Relaxed structures from a DFT study of the gas-phase oxygen transfer MoO2Br2 + CO → MoOBr2 + CO2

They can include metastable forms and fragments. Learned potentials proposed many of the starting structures.

A free molecule (2 Br, 1 Mo and 1 O atoms, triplet), relaxed in ωB97X-D3(BJ):
4
pbc="F F F"
Mo 0.141 -0.078 -0.099
Br 0.615 1.058 1.97
Br -2.122 -0.251 -0.904
O 1.366 -0.729 -0.968

A free molecule (2 Br, 1 Mo and 1 O atoms, singlet), relaxed in ωB97X-D3(BJ):
4
pbc="F F F"
Mo 0.094 0.134 -0.055
Br 0.709 -0.968 1.983
Br -1.776 -0.584 -1.371
O 0.972 1.418 -0.556

The products' complex (2 Br, 1 C, 1 Mo and 3 O atoms, singlet), relaxed in ωB97X-D3(BJ):
7
pbc="F F F"
Mo -1.207 0.327 0.542
Br -0.968 2.64 -0.145
Br -1.239 -1.411 -1.182
O 1.178 0.047 0.411
O -2.068 0.021 1.899
C 1.82 -0.535 -0.383
O 2.484 -1.088 -1.141
